Relaxed structures from a DFT study of Se on S's site in free-standing monolayer 1T-SnS2

They can include metastable forms and reference structures, such as a clean host or a free molecule. Learned potentials proposed many of the starting structures, and made any amorphous part.

A slab (S71SeSn36, charge -1, net moment 1 μB), relaxed in r2SCAN+rVV10:
108
Lattice="21.931 0 0 -10.9655 18.9928 0 0 0 19" pbc="T T F"
S 9.139 1.048 7.947
S 16.45 1.047 7.938
S 12.791 1.057 7.941
S 10.973 4.228 7.945
S 14.609 4.229 7.938
S 18.288 4.229 7.948
S -1.822 7.378 7.946
S 5.486 7.377 7.95
S 9.138 7.386 7.948
S 12.792 7.377 7.941
S 16.447 7.389 7.939
S -3.661 10.56 7.938
S 0.012 10.559 7.943
S 3.648 10.558 7.942
S 7.32 10.555 7.939
S 10.957 10.555 7.937
S 14.63 10.557 7.934
S -5.478 13.709 7.936
S -1.825 13.72 7.943
S 1.828 13.709 7.94
S 5.481 13.717 7.934
S 9.139 13.705 7.93
S 12.795 13.716 7.933
S -7.315 16.894 7.942
S -3.643 16.891 7.944
S -0.008 16.89 7.943
S 3.662 16.889 7.935
S 7.302 16.892 7.934
S 10.977 16.892 7.942
S 1.825 1.052 7.973
S 5.485 1.058 7.953
S 20.113 1.063 7.969
S -0.006 4.222 7.975
S 3.667 4.228 7.962
S 7.304 4.229 7.952
S 1.829 7.387 7.953
Sn 3.658 0.001 9.422
Sn 7.313 0.001 9.416
Sn 10.967 0.001 9.412
Sn 14.621 0.002 9.403
Sn 18.276 0.001 9.411
Sn 1.847 3.178 9.446
Sn 5.493 3.167 9.424
Sn 9.142 3.167 9.418
Sn 12.792 3.167 9.409
Sn 16.441 3.168 9.406
Sn 20.087 3.179 9.437
Sn -3.659 6.341 9.41
Sn 0.001 6.335 9.424
Sn 3.661 6.34 9.423
Sn 7.313 6.334 9.421
Sn 10.967 6.333 9.415
Sn 14.62 6.334 9.408
Sn -5.482 9.501 9.404
Sn -1.827 9.5 9.409
Sn 1.829 9.5 9.413
Sn 5.485 9.501 9.412
Sn 9.139 9.498 9.41
Sn 12.794 9.498 9.406
Sn -7.307 12.662 9.401
Sn -3.653 12.664 9.406
Sn 0.001 12.664 9.411
Sn 3.656 12.664 9.406
Sn 7.31 12.662 9.401
Sn 10.967 12.661 9.401
Sn -9.132 15.821 9.403
Sn -5.48 15.828 9.407
Sn -1.826 15.829 9.412
Sn 1.829 15.829 9.408
Sn 5.483 15.828 9.399
Sn 9.135 15.822 9.399
Sn 10.968 18.973 9.434
S 3.693 2.103 10.899
S 7.313 2.105 10.888
S 10.978 2.106 10.881
S 14.606 2.106 10.874
S 18.256 2.105 10.885
S -1.843 5.302 10.89
S 1.84 5.314 10.899
S 5.49 5.281 10.889
S 9.142 5.289 10.886
S 12.795 5.278 10.877
S 16.444 5.291 10.875
S -3.669 8.446 10.876
S 0.008 8.445 10.883
S 3.652 8.449 10.885
S 7.322 8.442 10.882
S 10.959 8.441 10.878
S 14.63 8.44 10.873
S -5.483 11.609 10.87
S -1.828 11.62 10.877
S 1.83 11.612 10.877
S 5.485 11.622 10.875
S 9.14 11.611 10.87
S 12.794 11.619 10.869
S -7.315 14.76 10.872
S -3.646 14.767 10.877
S -0.006 14.769 10.878
S 3.667 14.769 10.872
S 7.299 14.763 10.867
S 10.975 14.762 10.867
S -9.124 17.912 10.885
S -5.478 17.944 10.882
S -1.824 17.938 10.88
S 1.83 17.949 10.876
S 5.481 17.936 10.87
S 9.123 17.923 10.882
Se -0.012 2.103 11.07

A slab (S71SeSn36, charge -2), relaxed in r2SCAN+rVV10:
108
Lattice="21.931 0 0 -10.9655 18.9928 0 0 0 19" pbc="T T F"
S 9.141 1.039 7.922
S 16.458 1.038 7.937
S 5.481 1.06 7.941
S 12.797 1.06 7.924
S 7.294 4.236 7.928
S 10.986 4.236 7.92
S 14.607 4.237 7.925
S 18.301 4.235 7.948
S -1.82 7.368 7.936
S 1.828 7.388 7.94
S 5.485 7.369 7.928
S 9.139 7.39 7.924
S 12.797 7.37 7.92
S 16.452 7.391 7.927
S -3.668 10.568 7.92
S 0.022 10.566 7.923
S 3.64 10.568 7.922
S 7.331 10.567 7.92
S 10.95 10.568 7.92
S 14.642 10.568 7.918
S -5.479 13.703 7.921
S -1.824 13.723 7.922
S 1.832 13.703 7.92
S 5.486 13.724 7.924
S 9.142 13.702 7.926
S 12.796 13.723 7.928
S -7.327 16.904 7.938
S -3.634 16.899 7.924
S -0.014 16.898 7.92
S 3.678 16.899 7.924
S 7.298 16.905 7.937
S 10.988 16.903 7.949
S 1.823 1.041 7.976
S 20.115 1.065 7.98
S -0.017 4.229 7.975
S 3.673 4.234 7.951
Sn 3.66 0.004 9.421
Sn 7.315 0.005 9.398
Sn 10.969 0.005 9.391
Sn 14.624 0.006 9.396
Sn 18.278 0.004 9.422
Sn 1.848 3.181 9.449
Sn 5.494 3.17 9.41
Sn 9.143 3.17 9.394
Sn 12.794 3.17 9.392
Sn 16.443 3.171 9.406
Sn 20.088 3.183 9.445
Sn -3.656 6.345 9.406
Sn 0.003 6.34 9.42
Sn 3.662 6.343 9.409
Sn 7.315 6.337 9.397
Sn 10.968 6.336 9.391
Sn 14.622 6.337 9.394
Sn -5.481 9.504 9.39
Sn -1.825 9.505 9.395
Sn 1.831 9.503 9.397
Sn 5.486 9.503 9.393
Sn 9.141 9.501 9.391
Sn 12.796 9.501 9.39
Sn -7.305 12.665 9.391
Sn -3.652 12.668 9.389
Sn 0.004 12.668 9.39
Sn 3.658 12.668 9.391
Sn 7.312 12.665 9.392
Sn 10.969 12.664 9.395
Sn -9.13 15.824 9.407
Sn -5.478 15.832 9.397
Sn -1.824 15.833 9.391
Sn 1.831 15.833 9.391
Sn 5.486 15.832 9.397
Sn 9.137 15.824 9.407
Sn 10.97 18.976 9.446
S 3.711 2.101 10.898
S 7.309 2.104 10.871
S 10.986 2.104 10.862
S 14.594 2.105 10.869
S 18.263 2.105 10.895
S -1.841 5.311 10.892
S 1.844 5.334 10.898
S 5.495 5.286 10.873
S 9.144 5.302 10.864
S 12.794 5.282 10.86
S 16.442 5.308 10.872
S -3.676 8.448 10.868
S 0.02 8.448 10.874
S 3.646 8.449 10.87
S 7.333 8.438 10.864
S 10.951 8.436 10.861
S 14.639 8.438 10.861
S -5.478 11.612 10.858
S -1.825 11.636 10.862
S 1.831 11.616 10.861
S 5.485 11.633 10.862
S 9.141 11.609 10.86
S 12.797 11.629 10.862
S -7.318 14.755 10.869
S -3.631 14.764 10.863
S -0.014 14.768 10.861
S 3.673 14.765 10.863
S 7.289 14.757 10.869
S 10.988 14.755 10.873
S -9.118 17.914 10.893
S -1.821 17.941 10.861
S 5.477 17.938 10.873
S 9.124 17.935 10.896
S -5.47 17.958 10.875
S 1.828 17.962 10.863
Se -0.02 2.102 11.082

A slab (S71SeSn36, charge +2), relaxed in HSE06:
108
Lattice="21.9573 0 0 -10.9787 19.0156 0 0 0 19" pbc="T T F"
S -0.003 4.224 7.916
S 1.815 1.027 8.024
S 20.134 1.028 8.029
S 3.716 4.231 7.964
S 18.236 4.23 7.969
S -1.848 7.4 7.952
S 1.843 7.4 7.952
S 5.521 7.388 8.022
S 16.432 7.387 8.023
S -3.676 10.574 8.003
S -0.002 10.589 7.98
S 3.672 10.575 8.005
S 7.331 10.552 8.043
S 14.621 10.552 8.042
S -5.496 13.749 8.046
S 9.148 13.719 8.044
S 12.803 13.719 8.041
S -1.834 13.772 8.045
S 1.833 13.772 8.048
S 10.975 16.876 8.035
S 5.481 1.054 8.103
S 16.472 1.054 8.111
S 7.344 4.22 8.089
S 10.977 4.218 8.133
S 14.609 4.219 8.092
S 9.159 7.376 8.088
S 12.793 7.375 8.089
S 10.975 10.542 8.063
S 5.492 13.75 8.051
S -7.322 16.905 8.063
S -3.667 16.93 8.103
S 0 16.934 8.119
S 3.665 16.931 8.11
S 7.317 16.906 8.071
S 9.144 1.06 8.152
S 12.811 1.06 8.156
Sn 1.86 3.212 9.316
Sn 20.093 3.213 9.323
Sn -3.666 6.365 9.429
Sn -0.003 6.371 9.38
Sn 3.661 6.363 9.426
Sn -1.829 9.523 9.419
Sn 1.823 9.523 9.418
Sn 5.504 3.181 9.505
Sn 16.449 3.184 9.511
Sn 7.32 6.34 9.538
Sn 14.632 6.341 9.538
Sn -5.49 9.514 9.47
Sn 5.486 9.513 9.471
Sn 9.146 9.503 9.529
Sn 12.806 9.503 9.527
Sn -3.659 12.68 9.471
Sn -0.002 12.684 9.467
Sn 3.654 12.679 9.476
Sn 7.316 12.667 9.489
Sn 10.976 12.662 9.501
Sn 14.637 12.668 9.486
Sn -5.493 15.837 9.533
Sn 5.488 15.837 9.542
Sn 9.147 15.812 9.501
Sn 12.806 15.813 9.498
Sn -7.329 18.994 9.531
Sn 7.325 18.995 9.54
Sn 10.977 18.953 9.477
Sn 9.152 3.167 9.591
Sn 12.801 3.168 9.593
Sn 10.976 6.333 9.581
Sn -1.831 15.847 9.554
Sn 1.826 15.847 9.559
Sn -3.66 19.009 9.597
Sn -0.003 19.012 9.613
Sn 3.655 19.01 9.605
S -1.809 5.267 10.838
S 1.804 5.263 10.836
S 3.555 2.135 10.935
S 18.395 2.136 10.941
S 5.435 5.282 10.941
S 16.516 5.285 10.944
S -3.639 8.449 10.896
S -0.002 8.443 10.858
S 3.634 8.446 10.896
S -5.484 11.615 10.934
S -1.83 11.605 10.908
S 1.824 11.604 10.909
S 5.479 11.613 10.937
S 7.272 2.124 11.024
S 14.68 2.127 11.029
S 9.126 5.285 11.021
S 12.825 5.286 11.022
S 7.291 8.454 10.963
S 10.976 8.456 10.993
S 14.661 8.456 10.963
S 9.141 11.619 10.959
S 12.813 11.62 10.957
S -7.328 14.774 10.959
S -3.669 14.77 10.972
S -0.004 14.762 10.979
S 3.663 14.769 10.977
S 7.325 14.773 10.965
S 10.978 14.776 10.953
S -9.163 17.935 10.957
S -1.841 17.943 11.039
S 1.834 17.944 11.043
S 9.16 17.937 10.962
S -5.519 17.957 11.002
S 5.514 17.957 11.01
Se -0.005 2.117 11.084
S 10.976 2.115 11.058

A slab (S71SeSn36, charge +1, net moment 1 μB), relaxed in HSE06:
108
Lattice="21.9573 0 0 -10.9787 19.0156 0 0 0 19" pbc="T T F"
S -0.004 4.217 7.895
S 3.716 4.247 7.892
S 18.258 4.236 7.917
S -1.836 7.407 7.931
S 1.836 7.404 7.936
S 1.787 1.035 7.996
S 20.159 1.035 8.008
S 5.471 1.058 8.016
S 9.144 1.059 8.031
S 12.816 1.058 8.034
S 16.489 1.058 8.027
S 7.332 4.223 7.989
S 10.98 4.221 8.012
S 14.63 4.222 7.993
S 5.505 7.404 7.964
S 9.154 7.392 7.992
S 12.804 7.391 7.992
S 16.453 7.402 7.964
S -3.665 10.576 7.975
S 0.001 10.581 7.969
S 3.665 10.573 7.98
S 7.323 10.563 7.99
S 10.979 10.558 7.995
S 14.634 10.564 7.987
S -5.491 13.742 7.999
S 1.833 13.75 8.004
S 5.492 13.74 8.004
S 9.149 13.723 7.998
S 12.808 13.723 7.995
S -1.83 13.75 8.002
S -7.326 16.906 8.006
S -3.664 16.915 8.02
S 0.001 16.915 8.026
S 3.667 16.915 8.026
S 7.325 16.905 8.014
S 10.977 16.888 8.004
Sn 1.894 3.226 9.246
Sn 20.084 3.217 9.297
Sn 5.51 3.177 9.424
Sn 16.453 3.181 9.431
Sn 7.326 6.344 9.435
Sn 14.634 6.345 9.436
Sn -3.669 6.367 9.387
Sn -0.004 6.37 9.366
Sn 3.671 6.368 9.385
Sn -5.491 9.517 9.427
Sn -1.831 9.526 9.408
Sn 1.829 9.526 9.411
Sn 5.492 9.516 9.432
Sn 9.15 9.505 9.446
Sn 12.809 9.505 9.445
Sn -7.316 12.669 9.445
Sn -3.659 12.684 9.443
Sn 0 12.688 9.444
Sn 3.659 12.683 9.448
Sn 7.316 12.668 9.449
Sn 10.98 -0.001 9.485
Sn 9.155 3.172 9.467
Sn 12.806 3.172 9.468
Sn 10.98 6.34 9.453
Sn 10.979 12.661 9.451
Sn -5.489 15.842 9.461
Sn -1.829 15.849 9.471
Sn 1.83 15.85 9.473
Sn 5.49 15.841 9.468
Sn 9.144 15.813 9.454
Sn 12.813 15.815 9.45
Sn 10.976 18.949 9.478
Sn -7.325 18.999 9.463
Sn -3.659 19.011 9.479
Sn 3.661 19.012 9.486
Sn 7.327 18.999 9.476
S 1.81 5.246 10.79
S -1.819 5.272 10.801
S 0.001 8.441 10.847
S 3.562 2.141 10.855
S 7.289 2.123 10.914
S 10.979 2.118 10.929
S 14.668 2.124 10.92
S 18.385 2.131 10.883
S 5.457 5.279 10.859
S 9.139 5.285 10.903
S 12.818 5.285 10.904
S 16.497 5.282 10.866
S -3.647 8.446 10.86
S 3.644 8.438 10.864
S 7.307 8.444 10.889
S 10.979 8.447 10.899
S 14.651 8.447 10.887
S -5.483 11.614 10.891
S -1.828 11.614 10.884
S 1.827 11.614 10.887
S 5.483 11.611 10.896
S 9.146 11.611 10.9
S 12.813 11.612 10.898
S -7.317 14.78 10.904
S -3.663 14.789 10.91
S 0 14.787 10.915
S 3.662 14.787 10.915
S 7.318 14.776 10.91
S 10.98 14.776 10.902
S -9.143 17.932 10.913
S 9.144 17.926 10.923
S -5.503 17.968 10.919
S -1.835 17.962 10.93
S 1.834 17.961 10.934
S 5.502 17.964 10.928
Se -0.038 2.089 11.108

A slab (S71SeSn36, charge +1, net moment 1 μB), relaxed in HSE06:
108
Lattice="21.9573 0 0 -10.9787 19.0156 0 0 0 19" pbc="T T F"
S 0.126 4.281 7.65
S 3.824 4.278 7.726
S 14.479 4.276 7.737
S 18.18 4.265 7.67
S -1.832 7.455 7.73
S 1.864 7.423 7.8
S 16.434 7.42 7.804
S 20.132 0.791 7.945
S 7.35 4.214 7.915
S 10.951 4.214 7.918
S 5.521 7.416 7.862
S 9.15 7.393 7.896
S 12.778 7.415 7.865
S -3.667 10.615 7.852
S 0.007 10.615 7.852
S 3.671 10.585 7.89
S 7.32 10.56 7.909
S 10.978 10.561 7.91
S 14.627 10.584 7.891
S 9.148 13.691 7.936
S -5.5 13.774 7.945
S -1.829 13.776 7.935
S 1.841 13.775 7.947
S 5.464 1.043 7.972
S 12.84 1.042 7.98
S 9.151 1.052 7.982
S 5.482 13.736 7.956
S 12.815 13.734 7.954
S -7.345 16.932 8.011
S -3.669 16.92 7.985
S 0.012 16.92 7.988
S 3.687 16.935 8.018
S 7.303 16.876 8.027
S 10.994 16.874 8.025
S 1.692 1.043 8.058
S 16.617 1.047 8.083
Sn -1.83 3.216 9.014
Sn 2.006 3.304 9.008
Sn 16.288 3.305 9.034
Sn -3.648 6.377 9.176
Sn -0.012 6.374 9.17
Sn 7.327 6.344 9.347
Sn 10.97 6.344 9.349
Sn 3.681 6.384 9.268
Sn 14.616 6.385 9.274
Sn -5.485 9.53 9.296
Sn -1.83 9.534 9.26
Sn 1.825 9.529 9.294
Sn 5.486 9.508 9.346
Sn 12.811 9.508 9.348
Sn 7.316 -0.001 9.435
Sn 10.984 -0.001 9.438
Sn 5.534 3.172 9.359
Sn 9.149 3.172 9.404
Sn 12.764 3.17 9.367
Sn 9.149 9.498 9.363
Sn 7.302 12.636 9.392
Sn 10.993 12.637 9.392
Sn -7.315 12.675 9.381
Sn -3.659 12.695 9.363
Sn 0 12.695 9.363
Sn 3.656 12.675 9.382
Sn 9.146 15.724 9.417
Sn -5.494 15.858 9.436
Sn -1.829 15.856 9.429
Sn 1.837 15.858 9.44
Sn 3.638 0.007 9.468
Sn 14.664 0.007 9.481
Sn 5.495 15.814 9.461
Sn 12.804 15.812 9.456
Sn 7.428 18.897 9.576
Sn 10.883 18.897 9.564
S 1.788 5.206 10.623
S 16.508 5.214 10.634
S -1.834 5.34 10.592
S -3.655 8.431 10.692
S -0.006 8.426 10.689
S 3.567 2.211 10.75
S 14.722 2.212 10.765
S 5.455 5.296 10.763
S 9.148 5.295 10.822
S 12.841 5.297 10.768
S 3.632 8.424 10.764
S 7.308 8.436 10.802
S 10.989 8.437 10.803
S 14.665 8.427 10.766
S -5.48 11.605 10.8
S -1.83 11.598 10.78
S 1.82 11.603 10.8
S 5.467 11.575 10.83
S 9.149 11.58 10.83
S 12.83 11.578 10.83
S 7.305 2.133 10.862
S 10.99 2.132 10.866
S 7.305 14.691 10.882
S 10.992 14.696 10.879
S -7.314 14.775 10.878
S -3.66 14.783 10.861
S 0.001 14.783 10.863
S 3.655 14.774 10.881
S -9.157 17.967 10.94
S -5.498 17.981 10.898
S -1.83 17.969 10.888
S 1.839 17.979 10.905
S 5.507 17.968 10.947
S 9.15 17.663 10.987
S 18.981 1.877 11.166
Se -0.747 1.866 11.35

A slab (S71SeSn36), relaxed in HSE06:
108
Lattice="21.9573 0 0 -10.9787 19.0156 0 0 0 19" pbc="T T F"
S 9.144 1.054 7.934
S 12.808 1.054 7.936
S 7.314 4.224 7.939
S 10.977 4.224 7.932
S 14.639 4.224 7.943
S 5.485 7.392 7.939
S 9.146 7.393 7.932
S 12.808 7.393 7.934
S 16.468 7.392 7.944
S -3.661 10.561 7.938
S -0.003 10.56 7.94
S 3.655 10.561 7.935
S 7.317 10.563 7.932
S 10.977 10.564 7.934
S 14.636 10.563 7.935
S -5.492 13.733 7.937
S -1.833 13.732 7.934
S 1.827 13.732 7.933
S 5.487 13.734 7.936
S 9.148 13.735 7.943
S 12.806 13.735 7.943
S -3.664 16.902 7.939
S -0.003 16.901 7.933
S 3.659 16.902 7.939
S 1.816 1.062 8
S 5.479 1.054 7.953
S 16.472 1.055 7.956
S 20.135 1.061 8
S -0.002 4.211 8.002
S 3.649 4.22 7.97
S 18.302 4.221 7.972
S -1.829 7.387 7.957
S 1.823 7.387 7.955
S -7.325 16.906 7.956
S 7.32 16.907 7.956
S 10.977 16.908 7.971
Sn 10.976 -0.002 9.382
Sn 5.497 3.168 9.401
Sn 9.149 3.167 9.383
Sn 12.804 3.168 9.385
Sn 16.456 3.168 9.406
Sn -0.003 6.34 9.422
Sn 3.663 6.346 9.402
Sn 7.319 6.338 9.387
Sn 10.976 6.338 9.382
Sn 14.633 6.338 9.391
Sn 18.29 6.345 9.408
Sn -1.833 9.508 9.394
Sn 1.827 9.508 9.392
Sn 5.488 9.509 9.384
Sn 9.147 9.506 9.383
Sn 12.806 9.506 9.384
Sn 16.464 9.509 9.388
Sn -3.662 12.676 9.385
Sn -0.003 12.676 9.384
Sn 3.657 12.676 9.383
Sn 7.315 12.674 9.386
Sn 10.976 12.673 9.391
Sn 14.637 12.673 9.388
Sn -5.491 15.844 9.392
Sn -1.832 15.845 9.384
Sn 1.827 15.845 9.384
Sn 5.486 15.844 9.392
Sn 9.142 15.837 9.406
Sn 12.81 15.836 9.407
Sn -7.319 19.013 9.42
Sn -3.661 19.013 9.39
Sn 3.656 19.014 9.392
Sn 7.315 19.014 9.422
Sn 10.977 18.993 9.449
Sn 1.846 3.179 9.453
Sn 20.108 3.178 9.451
S 7.33 2.111 10.842
S 10.975 2.111 10.834
S 14.621 2.11 10.845
S 5.496 5.286 10.845
S 9.149 5.281 10.833
S 12.801 5.281 10.836
S 10.976 8.449 10.833
S -3.668 8.462 10.847
S 3.664 8.461 10.843
S 7.319 8.452 10.834
S 14.633 8.453 10.837
S -5.491 11.62 10.837
S -1.832 11.623 10.837
S 1.828 11.623 10.836
S 5.486 11.619 10.834
S 9.145 11.615 10.836
S 12.807 11.615 10.837
S -7.313 14.777 10.846
S -3.658 14.787 10.837
S -0.002 14.789 10.834
S 3.654 14.786 10.836
S 7.309 14.776 10.845
S -1.829 17.956 10.835
S 1.823 17.956 10.836
S 3.693 2.11 10.876
S 18.261 2.111 10.877
S -1.848 5.31 10.877
S 1.844 5.311 10.876
S 16.455 5.286 10.851
S -0.002 8.462 10.852
S 10.976 14.777 10.85
S -9.134 17.93 10.876
S 9.129 17.928 10.876
S -5.481 17.952 10.85
S 5.476 17.951 10.851
Se -0.002 2.111 11.068

A slab (S71SeSn36, charge +2), relaxed in rev-vdW-DF2:
108
Lattice="22.0974 0 0 -11.0487 19.1369 0 0 0 19" pbc="T T F"
S 0.04 4.223 7.7
S 18.357 4.236 7.677
S 3.804 4.288 7.727
S 14.591 4.297 7.704
S -1.84 7.475 7.722
S 1.868 7.454 7.777
S 5.547 7.456 7.831
S 12.856 7.461 7.82
S 16.539 7.46 7.765
S -3.69 10.666 7.829
S 0.009 10.666 7.834
S 12.927 1.048 7.95
S 7.382 4.237 7.885
S 11.019 4.238 7.879
S 9.201 7.439 7.855
S 3.69 10.648 7.86
S 7.363 10.627 7.866
S 11.043 10.629 7.862
S 14.721 10.649 7.851
S 5.522 13.835 7.915
S 9.206 13.79 7.885
S 12.891 13.832 7.911
S -5.533 13.855 7.913
S -1.839 13.855 7.907
S 1.854 13.857 7.918
S 1.714 1.035 8.028
S 5.49 1.049 7.957
S 20.278 0.971 7.959
S 9.207 1.055 7.953
S 16.726 1.05 8.036
S -7.394 17.038 7.982
S -3.693 17.025 7.958
S 0.015 17.025 7.958
S 3.718 17.045 7.984
S 7.367 17.015 7.971
S 11.052 17.016 7.978
Sn -1.869 3.265 9.051
Sn 2.013 3.29 9.084
Sn 16.379 3.307 9.06
Sn -3.692 6.435 9.188
Sn 0 6.426 9.199
Sn 3.708 6.419 9.279
Sn 7.373 6.385 9.347
Sn 11.033 6.386 9.341
Sn 14.696 6.426 9.266
Sn -5.527 9.595 9.302
Sn -1.842 9.6 9.281
Sn 1.84 9.592 9.311
Sn 5.523 9.57 9.345
Sn 12.885 9.572 9.338
Sn 5.57 3.19 9.374
Sn 9.203 3.19 9.407
Sn 12.834 3.191 9.364
Sn 9.204 9.56 9.353
Sn 7.352 12.72 9.377
Sn 11.058 12.72 9.376
Sn -7.363 12.755 9.379
Sn -3.683 12.774 9.371
Sn 0.001 12.775 9.375
Sn 3.68 12.757 9.386
Sn 9.207 15.835 9.402
Sn -5.525 15.949 9.443
Sn 12.891 15.91 9.448
Sn -1.84 15.952 9.434
Sn 1.846 15.953 9.446
Sn -3.681 19.129 9.448
Sn 0.002 19.131 9.446
Sn 5.529 15.917 9.452
Sn -7.371 19.128 9.49
Sn 3.696 19.135 9.489
Sn 7.452 19.021 9.552
Sn 10.995 19.021 9.564
S -1.853 5.287 10.613
S 1.777 5.241 10.687
S 16.629 5.242 10.67
S -3.677 8.474 10.745
S 3.58 2.206 10.828
S 14.823 2.219 10.81
S 5.483 5.324 10.809
S 12.925 5.327 10.796
S -0.015 8.472 10.751
S 3.647 8.475 10.805
S 7.353 8.492 10.835
S 11.057 8.493 10.829
S 14.761 8.476 10.794
S -5.516 11.672 10.84
S -1.842 11.668 10.829
S 1.832 11.674 10.846
S 7.348 2.142 10.909
S 11.062 2.144 10.904
S 9.205 5.329 10.855
S 5.508 11.657 10.86
S 9.205 11.665 10.853
S 12.905 11.657 10.855
S 7.36 14.811 10.9
S 11.055 14.811 10.899
S -7.364 14.865 10.914
S -3.681 14.87 10.905
S 0.001 14.873 10.907
S 3.686 14.873 10.918
S -1.838 18.077 10.933
S 1.851 18.089 10.949
S 9.207 17.835 11
S -9.213 18.069 10.99
S -5.527 18.083 10.95
S 5.553 18.092 10.983
S 19.131 2.007 11.12
Se -0.682 1.973 11.323

A slab (S127SeSn64, charge +2), relaxed in r2SCAN+rVV10:
192
Lattice="29.2413 0 0 -14.6207 25.3237 0 0 0 19" pbc="T T F"
S 0.039 4.188 7.733
S 25.529 4.199 7.724
S 3.782 4.262 7.744
S 21.79 4.269 7.738
S -1.829 7.405 7.743
S 1.856 7.39 7.795
S 23.722 7.395 7.792
S -3.665 10.57 7.826
S 0.009 10.569 7.827
S 7.341 4.211 7.919
S 18.239 4.212 7.918
S 5.518 7.403 7.859
S 9.153 7.382 7.917
S 12.79 7.379 7.936
S 16.427 7.384 7.916
S 20.061 7.408 7.857
S 10.968 10.544 7.92
S 14.613 10.545 7.92
S 3.67 10.56 7.864
S 7.322 10.554 7.899
S 18.259 10.556 7.898
S 21.912 10.562 7.863
S -5.49 13.735 7.885
S -1.827 13.738 7.876
S 1.835 13.735 7.886
S 5.488 13.723 7.904
S 9.138 13.709 7.915
S 12.791 13.704 7.918
S 16.445 13.709 7.914
S 20.096 13.723 7.903
S -7.315 16.9 7.926
S -3.657 16.904 7.921
S 0.004 16.905 7.923
S 3.661 16.902 7.929
S 7.308 16.886 7.928
S 10.96 16.861 7.917
S 14.624 16.86 7.916
S 18.277 16.882 7.925
S 9.133 20.049 7.946
S 12.793 19.999 7.91
S 16.454 20.042 7.941
S 1.706 1.038 8.03
S 5.446 1.046 7.971
S 20.145 1.046 7.974
S 27.432 0.974 7.961
S 9.126 1.052 7.977
S 12.793 1.054 7.978
S 16.462 1.053 7.978
S 10.971 4.213 7.956
S 14.611 4.214 7.956
S -9.145 20.068 7.959
S -5.488 20.067 7.958
S -1.826 20.066 7.957
S 1.837 20.068 7.961
S 5.494 20.073 7.965
S -10.993 23.235 7.995
S -7.328 23.224 7.982
S -3.66 23.222 7.977
S 0.009 23.222 7.979
S 3.679 23.226 7.987
S 7.346 23.245 8.005
S 10.967 23.204 7.972
S 14.624 23.2 7.973
S 23.904 1.055 8.054
Sn -1.85 3.242 9.074
Sn 2.009 3.27 9.085
Sn 23.557 3.287 9.084
Sn -3.665 6.39 9.201
Sn 0.003 6.382 9.205
Sn 3.691 6.38 9.28
Sn 21.887 6.387 9.278
Sn -5.491 9.531 9.294
Sn -1.829 9.531 9.264
Sn 1.831 9.527 9.295
Sn 5.494 9.515 9.346
Sn 20.086 9.518 9.345
Sn -3.656 12.684 9.33
Sn 0.001 12.684 9.331
Sn 5.54 3.168 9.375
Sn 9.156 3.166 9.426
Sn 12.791 3.166 9.435
Sn 16.424 3.167 9.425
Sn 20.038 3.17 9.375
Sn 7.331 6.343 9.365
Sn 10.97 6.333 9.409
Sn 14.611 6.334 9.409
Sn 18.249 6.345 9.365
Sn 9.143 9.5 9.383
Sn 12.791 9.495 9.396
Sn 16.439 9.501 9.382
Sn -7.313 12.677 9.351
Sn 3.656 12.675 9.353
Sn 7.31 12.661 9.376
Sn 10.964 12.653 9.388
Sn 14.619 12.653 9.388
Sn 18.273 12.662 9.375
Sn -9.135 15.825 9.385
Sn -5.482 15.838 9.378
Sn -1.827 15.841 9.374
Sn 1.828 15.839 9.38
Sn 5.48 15.827 9.388
Sn 9.129 15.806 9.389
Sn 12.792 15.8 9.387
Sn 16.455 15.805 9.387
Sn 10.951 18.939 9.392
Sn 14.635 18.938 9.391
Sn -7.308 18.993 9.415
Sn -3.654 18.998 9.414
Sn 0.001 18.999 9.416
Sn 3.655 18.996 9.42
Sn 7.306 18.977 9.413
Sn 18.283 18.972 9.408
Sn 12.794 22.034 9.391
Sn 9.142 22.118 9.446
Sn 16.452 22.11 9.439
Sn -9.136 22.151 9.449
Sn -5.48 22.157 9.444
Sn -1.826 22.159 9.44
Sn 1.828 22.158 9.446
Sn -7.305 25.316 9.448
Sn -3.653 25.32 9.446
Sn -0.001 25.321 9.446
Sn 5.485 22.156 9.457
Sn 11.051 25.202 9.519
Sn 14.568 25.199 9.519
Sn -10.969 25.312 9.474
Sn 3.653 25.318 9.451
Sn 7.321 25.32 9.487
S -1.837 5.259 10.609
S 1.767 5.206 10.669
S 23.812 5.212 10.668
S -3.648 8.421 10.721
S -0.014 8.417 10.721
S 3.55 2.186 10.802
S 22.022 2.198 10.802
S 5.436 5.284 10.794
S 20.144 5.289 10.792
S 3.619 8.422 10.779
S 7.286 8.437 10.832
S 18.295 8.439 10.831
S 21.962 8.426 10.778
S -5.471 11.594 10.793
S -1.829 11.586 10.775
S 1.813 11.592 10.794
S 5.463 11.595 10.827
S 16.457 11.6 10.85
S 20.12 11.596 10.826
S -7.302 14.762 10.84
S -3.652 14.76 10.828
S -0.004 14.76 10.829
S 3.647 14.762 10.842
S 7.284 2.124 10.893
S 10.958 2.114 10.907
S 14.624 2.115 10.907
S 18.296 2.126 10.894
S 9.117 5.284 10.869
S 12.791 5.281 10.888
S 16.464 5.285 10.869
S 10.955 8.442 10.864
S 14.626 8.443 10.864
S 9.126 11.599 10.85
S 12.791 11.601 10.858
S 7.299 14.757 10.853
S 10.961 14.759 10.855
S 14.624 14.759 10.855
S 18.286 14.757 10.852
S -9.136 17.928 10.872
S -5.482 17.93 10.871
S -1.827 17.929 10.869
S 1.828 17.931 10.873
S 5.483 17.931 10.876
S 9.131 17.91 10.867
S 12.793 17.912 10.853
S 16.456 17.909 10.865
S 10.964 21.038 10.877
S 14.626 21.039 10.875
S -10.971 21.093 10.902
S -7.315 21.101 10.904
S -3.655 21.098 10.901
S 0.002 21.099 10.902
S 3.662 21.104 10.909
S 7.322 21.101 10.908
S 12.797 24.041 10.948
S -12.811 24.272 10.946
S -9.152 24.283 10.926
S -5.49 24.271 10.915
S -1.827 24.269 10.913
S 1.837 24.273 10.917
S 5.501 24.288 10.932
S 9.179 24.293 10.949
S 26.301 1.979 11.1
Se -0.67 1.955 11.276
